Relaxed structures from a DFT study of Cl on O's site in amorphous In-Ga-Zn oxide (In:Ga:Zn = 3:2:1)

They can include metastable forms and reference structures, such as a clean host or a free molecule. Learned potentials proposed many of the starting structures, and made any amorphous part.

A periodic cell (ClGa24In36O101Zn12, charge +1), relaxed in r2SCAN:
174
Lattice="12.9878 0 0 0 12.9878 0 0 0 12.9878" pbc="T T T"
O 10.269 11.487 0.116
O 0.636 11.801 0.078
In 0.245 4.416 0.174
O 8.996 9.25 0.389
Ga 10.32 0.346 0.452
O 0.608 2.445 0.814
O 12.312 9.476 0.753
Ga 0.425 8.058 0.942
In 2.658 11.91 0.863
In 7.432 1.435 0.987
Ga 4.257 4.49 1.047
O 2.971 5.864 0.958
O 5.523 0.672 1.23
O 7.56 3.557 1.264
O 5.688 5.578 1.421
O 10.582 6.808 1.36
O 6.606 8.137 1.408
O 0.155 6.241 1.479
Ga 12.471 11.22 1.535
O 11.581 4.047 1.607
In 8.661 7.604 1.634
In 5.926 10.16 1.59
O 9.406 1.333 1.822
Zn 9.337 10.598 1.776
O 11.735 0.058 1.875
O 3.945 10.772 2
In 2.139 2.353 2.174
O 7.602 11.312 2.154
In 11.935 2.148 2.326
O 1.575 8.367 2.341
O 4.053 3.179 2.39
Ga 11.559 5.688 2.426
O 2.842 0.388 2.627
Ga 7.626 4.509 2.779
In 1.959 6.389 2.8
O 10.962 10.675 2.776
O 0.894 11.007 2.791
In 5.598 7.125 3.019
O 7.705 6.285 3.141
In 4.877 0.692 3.19
O 1.714 4.326 3.163
O 8.929 8.481 3.517
O 0.634 1.767 3.597
O 5.348 9.233 3.615
Zn 8.944 1.72 3.705
Zn 10.87 12.411 3.652
Ga 0.89 9.359 3.834
Ga 3.852 10.474 3.847
O 8.783 3.651 3.871
O 3.847 6.374 3.891
O 6.899 1.16 3.954
Zn 3.671 4.349 3.975
O 12.363 8.148 3.954
In 1.338 12.723 4.011
In 7.435 11.989 4.105
O 11.202 5.498 4.223
O 5.324 11.828 4.222
O 11.006 2.391 4.279
In 10.674 9.215 4.314
Cl 5.971 4.145 4.351
O 9.25 12.942 4.507
O 2.665 9.136 4.609
Ga 8.272 7.223 4.811
O 12.389 12.651 4.833
Ga 10.258 4.016 4.871
Zn 1.097 4.418 4.995
O 1.236 6.389 5.032
O 2.882 11.675 5.018
O 4.462 1.282 5.21
O 6.419 7.542 5.3
Zn 12.316 6.829 5.385
Ga 6.107 9.386 5.354
O 7.623 10.38 5.43
O 0.3 10.138 5.521
In 12.46 1.692 5.629
O 2.898 3.73 5.679
O 10.514 10.74 5.693
In 2.955 7.357 5.751
In 6.412 1.922 5.949
O 1.463 0.91 6
Ga 2.971 1.93 5.983
O 8.157 5.697 5.959
O 9.503 7.996 6.05
Zn 4.532 12.215 6.197
O 0.012 3.644 6.309
Ga 12.099 11.442 6.256
Zn 9.317 0.189 6.436
O 4.944 10.178 6.518
O 8.384 1.914 6.583
In 6.165 5.718 6.623
In 2.023 10.501 6.607
O 10.291 3.876 6.746
O 11.172 0.498 6.916
O 4.105 6.066 6.894
In 9.046 9.849 6.954
O 5.688 3.57 7.125
O 11.542 6.36 7.102
O 5.866 0.208 7.408
Ga 11.896 4.593 7.416
O 2.577 8.668 7.394
In 9.425 6.264 7.517
In 3.625 4.185 7.699
O 0.234 11.651 7.748
O 3.219 1.926 7.843
O 3.087 11.936 7.847
O 8.779 11.872 7.766
Ga 8.944 2.979 7.973
In 1.588 0.42 8.089
Zn 4.381 9.578 8.21
O 0.003 1.774 8.42
O 7.405 9.558 8.37
O 10.659 9.988 8.397
O 8.552 4.636 8.642
In 6.779 11.64 8.59
Ga 11.35 0.91 8.677
O 6.183 6.214 8.703
In 5.131 1.681 8.86
O 2.012 4.284 9.07
O 7.198 2.311 9.17
O 12.098 4.399 9.239
O 9.389 7.508 9.182
Zn 1.835 8.418 9.207
O 10.063 2.084 9.31
Ga 0.568 3.236 9.377
O 0.221 7.415 9.395
Ga 9.728 11.353 9.384
In 11.383 8.371 9.5
O 4.65 3.679 9.587
In 6.704 4.362 9.632
O 5.081 10.882 9.623
Ga 12.957 11.342 9.645
O 3.913 8.459 9.712
O 11.258 12.397 9.721
Ga 8.051 8.606 9.82
O 1.639 10.287 9.79
Ga 5.101 7.08 9.86
In 3.176 11.883 10.127
O 8.073 12.317 10.191
O 1.132 12.848 10.193
O 4.334 0.64 10.444
Zn 12.954 5.91 10.508
O 9.131 9.972 10.686
In 8.114 1.411 10.813
O 6.533 8.055 10.824
O 12.248 10.036 10.788
In 3.108 4.33 10.906
O 0.281 2.777 11.122
In 11.027 3.065 11.114
O 4.019 6.189 11.095
In 4.859 9.675 11.422
O 11.029 7.632 11.519
O 9.012 3.241 11.599
O 6.509 5.051 11.589
O 1.424 5.383 11.725
Zn 1.209 10.022 11.772
O 11.551 4.991 11.89
O 3.164 10.861 12.006
O 6.556 2.115 12.085
In 0.595 0.884 12.153
In 8.168 11.25 12.152
O 11.41 1.312 12.296
In 10.802 9.572 12.288
In 4.591 1.447 12.396
O 1.476 8.155 12.4
Ga 10.373 6.277 12.538
Ga 2.945 7.029 12.466
O 8.562 0.311 12.578
O 3.79 3.413 12.621
Ga 7.846 4.269 12.571
O 6.245 10.713 12.586
In 6.171 6.856 12.695
O 2.651 0.762 12.85
O 4.447 8.131 12.788
O 8.547 6.045 12.908

A periodic cell (ClGa24In36O101Zn12, charge +1), relaxed in HSE06:
174
Lattice="12.9878 0 0 0 12.9878 0 0 0 12.9878" pbc="T T T"
In 0.22 4.394 0.135
O 10.189 11.491 0.1
O 0.66 11.817 0.121
O 9.038 9.198 0.421
Ga 10.281 0.342 0.471
O 12.33 9.486 0.747
O 0.651 2.446 0.808
In 2.695 11.93 0.845
O 2.963 5.899 0.938
Ga 0.427 8.049 0.943
In 7.406 1.461 0.969
Ga 4.244 4.524 1.019
O 5.507 0.718 1.243
O 7.571 3.58 1.265
O 5.67 5.614 1.378
O 10.562 6.737 1.361
O 6.633 8.132 1.427
O 0.15 6.227 1.458
O 11.605 3.998 1.586
In 5.934 10.136 1.584
Ga 12.492 11.214 1.567
In 8.678 7.58 1.661
O 9.327 1.277 1.831
Zn 9.319 10.585 1.766
O 11.708 0.046 1.884
O 3.96 10.783 1.99
In 2.158 2.364 2.187
O 7.585 11.275 2.182
In 11.989 2.118 2.31
O 4.038 3.231 2.363
Ga 11.574 5.637 2.399
O 1.547 8.341 2.363
O 2.859 0.394 2.624
Ga 7.655 4.492 2.802
In 1.956 6.372 2.789
O 10.949 10.67 2.774
O 0.885 10.995 2.832
In 5.605 7.11 3.008
In 4.89 0.65 3.204
O 1.709 4.327 3.167
O 7.696 6.268 3.151
O 8.946 8.439 3.538
O 0.66 1.738 3.583
O 5.341 9.219 3.603
Zn 8.935 1.694 3.706
Zn 10.878 12.397 3.676
Ga 3.856 10.461 3.834
O 8.804 3.631 3.889
O 3.848 6.377 3.867
Ga 0.889 9.347 3.858
O 6.893 1.133 3.996
Zn 3.678 4.358 3.975
O 12.35 8.172 3.992
In 1.359 12.715 4.013
In 7.442 11.977 4.111
O 11.035 2.355 4.242
O 11.244 5.451 4.195
O 5.334 11.806 4.224
Cl 5.983 4.123 4.341
In 10.66 9.221 4.314
O 9.249 12.921 4.523
O 2.674 9.128 4.606
Ga 8.252 7.223 4.835
O 12.411 12.633 4.845
Ga 10.306 3.976 4.85
Zn 1.115 4.423 5.007
O 1.244 6.391 5.031
O 2.893 11.664 5.007
O 4.465 1.265 5.209
O 6.404 7.544 5.293
Ga 6.102 9.388 5.336
Zn 12.314 6.811 5.372
O 7.623 10.37 5.428
In 12.471 1.674 5.616
O 0.337 10.127 5.555
O 2.903 3.712 5.677
In 2.956 7.353 5.741
O 10.542 10.717 5.71
O 1.472 0.907 5.996
Ga 2.982 1.918 5.987
In 6.404 1.914 5.967
O 8.13 5.715 5.99
O 9.47 8.005 6.077
Zn 4.548 12.207 6.194
O 12.974 3.629 6.273
Ga 12.13 11.417 6.258
Zn 9.325 0.205 6.447
O 4.943 10.171 6.507
O 8.36 1.905 6.619
In 6.146 5.715 6.623
In 2.062 10.493 6.599
O 10.294 3.844 6.722
O 11.175 0.54 6.911
O 4.091 6.042 6.857
In 9.044 9.861 6.958
O 5.671 3.571 7.106
O 11.51 6.328 7.071
O 5.858 0.212 7.428
Ga 11.887 4.574 7.395
O 2.595 8.664 7.388
In 9.416 6.285 7.526
In 3.622 4.177 7.693
O 3.223 1.91 7.841
O 0.223 11.662 7.763
O 8.783 11.873 7.766
O 3.071 11.928 7.853
Ga 8.968 2.996 7.96
In 1.582 0.411 8.081
Zn 4.403 9.592 8.215
O 0.024 1.77 8.426
O 7.413 9.587 8.384
O 10.641 9.986 8.417
O 8.545 4.641 8.627
In 6.789 11.661 8.594
Ga 11.36 0.931 8.67
O 6.142 6.21 8.697
In 5.113 1.691 8.873
O 2.02 4.249 9.069
O 7.16 2.327 9.186
O 12.124 4.411 9.206
O 9.391 7.518 9.192
Zn 1.825 8.441 9.188
O 10.08 2.109 9.307
Ga 0.56 3.231 9.394
O 0.197 7.447 9.395
Ga 9.731 11.366 9.381
In 11.371 8.397 9.531
O 4.641 3.701 9.574
In 6.696 4.374 9.615
O 5.089 10.913 9.623
O 3.941 8.482 9.719
Ga 12.953 11.358 9.654
O 11.252 12.417 9.71
Ga 8.065 8.63 9.822
O 1.63 10.297 9.809
Ga 5.111 7.096 9.882
In 3.171 11.896 10.13
O 8.067 12.347 10.178
O 1.135 12.85 10.201
O 4.331 0.648 10.451
Zn 12.948 5.897 10.457
O 9.123 9.999 10.697
In 8.071 1.435 10.811
O 6.553 8.061 10.818
O 12.232 10.065 10.806
In 3.109 4.376 10.895
O 0.207 2.737 11.114
O 3.995 6.231 11.106
In 10.993 3.032 11.152
In 4.885 9.709 11.405
O 11.02 7.649 11.534
O 8.985 3.241 11.599
O 6.515 5.077 11.562
O 1.37 5.318 11.681
Zn 1.212 10.03 11.78
O 11.504 4.972 11.879
O 3.187 10.876 11.998
O 6.529 2.136 12.093
In 8.162 11.299 12.123
In 0.593 0.881 12.166
In 10.796 9.582 12.309
O 11.402 1.31 12.357
In 4.572 1.481 12.393
O 1.508 8.168 12.425
Ga 10.358 6.28 12.524
Ga 3.012 7.107 12.502
O 8.538 0.347 12.556
O 3.789 3.444 12.593
Ga 7.826 4.283 12.565
O 6.278 10.7 12.59
In 6.232 6.883 12.693
O 2.657 0.76 12.829
O 4.516 8.177 12.783
O 8.527 6.062 12.893

A periodic cell (ClGa24In36O101Zn12, charge -1), relaxed in r2SCAN:
174
Lattice="12.9878 0 0 0 12.9878 0 0 0 12.9878" pbc="T T T"
O 2.438 0.851 0.027
O 0.668 11.695 0.035
O 10.22 11.489 0.073
In 0.196 4.461 0.221
O 9.026 9.21 0.387
Ga 10.335 0.346 0.497
O 0.459 2.469 0.783
O 12.27 9.459 0.774
O 2.899 5.884 0.91
Ga 0.437 8.082 0.941
In 2.699 11.907 0.882
Ga 4.173 4.51 0.962
In 7.114 1.373 1.051
O 5.164 0.5 1.177
O 7.51 3.536 1.244
O 5.621 5.582 1.334
O 10.509 6.823 1.359
O 6.56 8.207 1.386
O 0.109 6.293 1.472
In 8.585 7.605 1.65
Ga 12.521 11.184 1.551
O 11.579 4.134 1.667
In 5.876 10.353 1.709
O 9.861 1.587 1.812
Zn 9.409 10.526 1.803
O 11.819 12.923 1.828
O 3.717 10.4 1.855
In 2.084 2.231 2.053
O 7.728 11.297 2.12
O 3.991 3.159 2.247
In 11.857 2.175 2.341
O 1.551 8.337 2.371
Ga 11.518 5.764 2.453
O 2.784 0.278 2.622
Ga 7.553 4.464 2.791
In 1.929 6.356 2.792
O 10.976 10.642 2.844
O 0.893 10.961 2.838
In 5.521 7.127 2.908
O 7.041 1.182 3.098
O 1.7 4.296 3.089
O 7.567 6.265 3.146
In 4.819 0.745 3.325
O 0.601 1.75 3.542
Zn 8.945 1.77 3.534
O 8.943 8.4 3.54
O 5.336 11.639 3.471
Zn 10.857 12.434 3.618
O 5.265 9.118 3.681
Ga 3.787 10.409 3.728
O 8.822 3.693 3.825
Zn 3.692 4.272 3.874
O 3.846 6.311 3.855
Ga 0.851 9.336 3.851
O 12.324 8.163 3.974
In 7.35 12.136 4.043
In 1.344 12.696 4.033
O 11.155 5.585 4.25
O 11.049 2.462 4.376
Cl 5.973 3.94 4.371
In 10.633 9.225 4.385
O 9.222 0.046 4.471
O 2.617 9.111 4.637
Ga 8.236 7.211 4.826
O 12.381 12.662 4.814
Ga 10.26 4.061 4.869
Zn 1.165 4.337 4.94
O 1.239 6.343 5.018
O 3.023 11.66 4.994
O 5.945 0.316 5.33
Ga 6.114 9.407 5.334
Zn 12.346 6.839 5.377
O 6.453 7.58 5.436
O 7.608 10.443 5.352
O 0.299 10.157 5.539
Ga 3.232 1.745 5.604
In 12.53 1.712 5.624
O 2.954 3.621 5.58
In 2.964 7.309 5.733
O 10.496 10.794 5.73
O 1.532 0.923 5.936
O 8.174 5.679 5.945
O 9.448 8.043 6.086
O 0.061 3.699 6.311
Ga 12.11 11.486 6.263
Zn 9.368 0.148 6.401
Zn 4.655 12.209 6.414
O 5.001 10.229 6.539
In 2.087 10.469 6.536
In 6.535 1.836 6.562
In 6.156 5.754 6.609
O 8.555 1.933 6.72
O 10.348 4.04 6.758
O 11.211 0.47 6.907
O 4.078 5.987 6.865
In 8.976 9.918 6.948
O 11.572 6.484 7.119
O 5.804 3.681 7.213
Ga 11.997 4.725 7.382
O 2.619 8.646 7.378
In 9.434 6.288 7.505
O 3.434 1.82 7.605
In 3.616 4.045 7.58
O 0.279 11.674 7.732
O 3.115 11.882 7.841
O 8.776 11.912 7.84
O 5.827 0.2 7.901
In 1.686 0.462 7.997
Ga 9.189 3.08 7.993
Zn 4.443 9.604 8.226
O 0.047 1.758 8.339
O 7.389 9.576 8.414
O 10.619 9.98 8.392
Ga 11.407 0.893 8.662
O 8.583 4.651 8.674
O 6.19 6.256 8.692
In 6.842 11.633 8.809
O 2 4.157 8.97
In 5.011 1.666 9.158
O 12.121 4.477 9.197
O 9.395 7.496 9.197
Zn 1.865 8.405 9.186
O 10.2 2.143 9.305
O 7.102 2.28 9.279
Ga 0.5 3.222 9.34
O 0.238 7.421 9.394
Ga 9.765 11.342 9.432
In 6.673 4.354 9.549
In 11.394 8.372 9.464
O 4.586 3.697 9.559
Ga 12.975 11.346 9.61
O 3.931 8.493 9.7
O 5.082 10.897 9.716
O 11.288 12.392 9.707
Ga 8.066 8.599 9.839
O 1.62 10.255 9.803
Ga 5.087 7.089 9.856
In 3.118 11.818 10.106
O 1.12 12.846 10.15
O 8.165 12.347 10.344
Zn 12.867 5.927 10.515
O 3.98 0.684 10.575
O 9.108 9.973 10.711
O 12.214 10.038 10.746
In 3.004 4.343 10.819
O 6.537 8.056 10.825
In 8.025 1.41 10.947
O 3.907 6.192 10.987
O 0.205 2.739 11.068
In 10.995 3.018 11.179
O 6.485 5.04 11.535
O 11.051 7.606 11.507
In 4.862 9.692 11.495
O 8.959 3.221 11.605
O 1.34 5.376 11.698
Zn 1.194 10.065 11.802
O 11.48 4.966 11.903
O 3.176 10.894 12.005
In 0.508 0.841 12.129
O 6.38 2.044 12.11
O 11.356 1.187 12.186
In 10.802 9.564 12.264
In 8.177 11.256 12.297
Ga 2.907 7.028 12.407
O 1.46 8.182 12.387
In 4.385 1.455 12.481
O 3.675 3.448 12.538
Ga 10.335 6.288 12.545
Ga 7.796 4.271 12.571
O 6.237 10.736 12.649
In 6.203 6.87 12.668
O 4.436 8.063 12.716
O 8.477 0.374 12.804
O 8.493 6.056 12.888

A periodic cell (ClGa24In36O101Zn12, charge -1), relaxed in HSE06:
174
Lattice="12.9878 0 0 0 12.9878 0 0 0 12.9878" pbc="T T T"
O 10.174 11.487 0.069
O 0.692 11.692 0.06
In 0.17 4.436 0.173
O 9.048 9.176 0.405
Ga 10.319 0.335 0.506
O 0.489 2.466 0.779
O 12.276 9.458 0.771
Ga 4.159 4.535 0.931
O 2.892 5.912 0.89
Ga 0.434 8.07 0.943
In 2.726 11.926 0.861
In 7.087 1.393 1.074
O 5.14 0.544 1.191
O 7.517 3.551 1.266
O 5.601 5.608 1.291
O 0.103 6.275 1.447
O 10.492 6.77 1.357
O 6.583 8.197 1.393
O 11.59 4.096 1.628
Ga 12.538 11.171 1.566
In 8.597 7.588 1.668
In 5.891 10.33 1.718
O 9.88 1.576 1.818
O 3.734 10.421 1.841
Zn 9.4 10.513 1.796
O 11.805 12.891 1.83
In 2.085 2.242 2.072
O 3.963 3.199 2.215
O 7.721 11.264 2.156
In 11.87 2.15 2.316
Ga 11.527 5.717 2.418
O 1.52 8.309 2.392
O 2.766 0.277 2.6
Ga 7.572 4.457 2.823
In 1.924 6.338 2.777
In 5.52 7.115 2.883
O 10.957 10.624 2.853
O 0.88 10.942 2.867
O 7.044 1.164 3.103
O 1.692 4.298 3.097
O 7.546 6.257 3.158
In 4.807 0.718 3.341
O 0.597 1.724 3.523
Zn 8.954 1.752 3.529
O 5.341 11.634 3.476
O 8.95 8.362 3.557
Zn 10.865 12.412 3.636
O 5.275 9.11 3.663
Ga 3.795 10.406 3.708
O 3.844 6.316 3.825
O 8.826 3.679 3.857
Zn 3.694 4.277 3.865
Ga 0.853 9.327 3.875
O 12.314 8.196 4.025
In 7.351 12.134 4.049
In 1.35 12.684 4.022
O 11.196 5.543 4.216
O 11.065 2.438 4.344
Cl 5.972 3.923 4.364
In 10.609 9.225 4.392
O 9.221 0.03 4.483
O 2.638 9.101 4.627
O 12.397 12.64 4.825
Ga 10.299 4.035 4.85
Ga 8.207 7.221 4.853
Zn 1.179 4.349 4.956
O 1.249 6.347 5.016
O 3.03 11.657 4.968
O 5.965 0.31 5.343
Ga 6.109 9.411 5.322
Zn 12.345 6.822 5.363
O 7.602 10.444 5.362
O 6.433 7.59 5.457
Ga 3.232 1.742 5.58
In 12.536 1.696 5.597
O 2.958 3.612 5.576
O 0.358 10.156 5.577
In 2.97 7.299 5.72
O 10.528 10.769 5.756
O 1.537 0.92 5.916
O 8.147 5.703 5.975
O 9.418 8.058 6.105
O 0.035 3.68 6.278
Ga 12.148 11.456 6.264
Zn 9.383 0.164 6.413
Zn 4.681 12.208 6.425
O 4.979 10.221 6.52
In 2.164 10.447 6.506
In 6.532 1.831 6.566
In 6.142 5.75 6.62
O 10.342 4.023 6.735
O 8.533 1.921 6.769
O 4.071 5.959 6.828
O 11.216 0.529 6.897
In 8.974 9.934 6.958
O 11.545 6.452 7.089
O 5.791 3.664 7.194
Ga 11.986 4.704 7.359
O 2.638 8.629 7.366
In 9.428 6.303 7.51
O 3.437 1.803 7.585
In 3.615 4.03 7.571
O 0.254 11.704 7.756
O 3.106 11.875 7.84
O 5.831 0.21 7.913
O 8.783 11.918 7.855
In 1.679 0.444 7.966
Ga 9.209 3.091 7.991
Zn 4.486 9.619 8.238
O 0.082 1.751 8.354
O 7.388 9.611 8.426
O 10.6 9.979 8.413
Ga 11.429 0.913 8.652
O 8.572 4.652 8.661
O 6.149 6.239 8.694
In 6.856 11.665 8.828
O 2.012 4.123 8.971
In 4.989 1.679 9.148
O 12.154 4.488 9.161
O 9.39 7.51 9.195
Zn 1.851 8.435 9.159
O 10.241 2.181 9.295
O 7.059 2.286 9.326
Ga 0.499 3.218 9.355
O 0.212 7.456 9.391
Ga 9.774 11.356 9.436
O 4.578 3.71 9.542
In 6.668 4.357 9.55
In 11.38 8.397 9.494
Ga 12.972 11.366 9.624
O 3.957 8.514 9.701
O 5.093 10.922 9.717
O 11.282 12.417 9.701
Ga 8.075 8.625 9.836
O 1.612 10.269 9.82
Ga 5.094 7.103 9.877
In 3.114 11.835 10.11
O 1.13 12.85 10.163
O 8.15 12.38 10.358
Zn 12.868 5.919 10.468
O 4.032 0.67 10.584
O 9.097 10.002 10.719
In 3.009 4.382 10.804
O 6.557 8.057 10.816
O 12.193 10.064 10.758
In 7.968 1.422 10.986
O 3.887 6.227 10.995
O 0.151 2.717 11.065
In 10.965 2.988 11.202
O 6.493 5.054 11.522
O 11.025 7.62 11.514
In 4.88 9.723 11.485
O 8.937 3.205 11.619
O 1.298 5.323 11.659
Zn 1.2 10.076 11.813
O 11.437 4.951 11.881
O 3.197 10.906 11.995
In 0.511 0.843 12.133
O 11.36 1.175 12.218
O 6.367 2.085 12.161
In 10.795 9.569 12.28
In 8.168 11.283 12.284
Ga 2.957 7.089 12.432
O 1.482 8.193 12.409
In 4.373 1.486 12.483
O 3.678 3.473 12.504
Ga 10.316 6.284 12.531
Ga 7.773 4.265 12.58
In 6.249 6.888 12.663
O 4.491 8.094 12.701
O 6.257 10.724 12.663
O 8.445 0.384 12.831
O 8.476 6.057 12.886
O 2.445 0.845 12.98
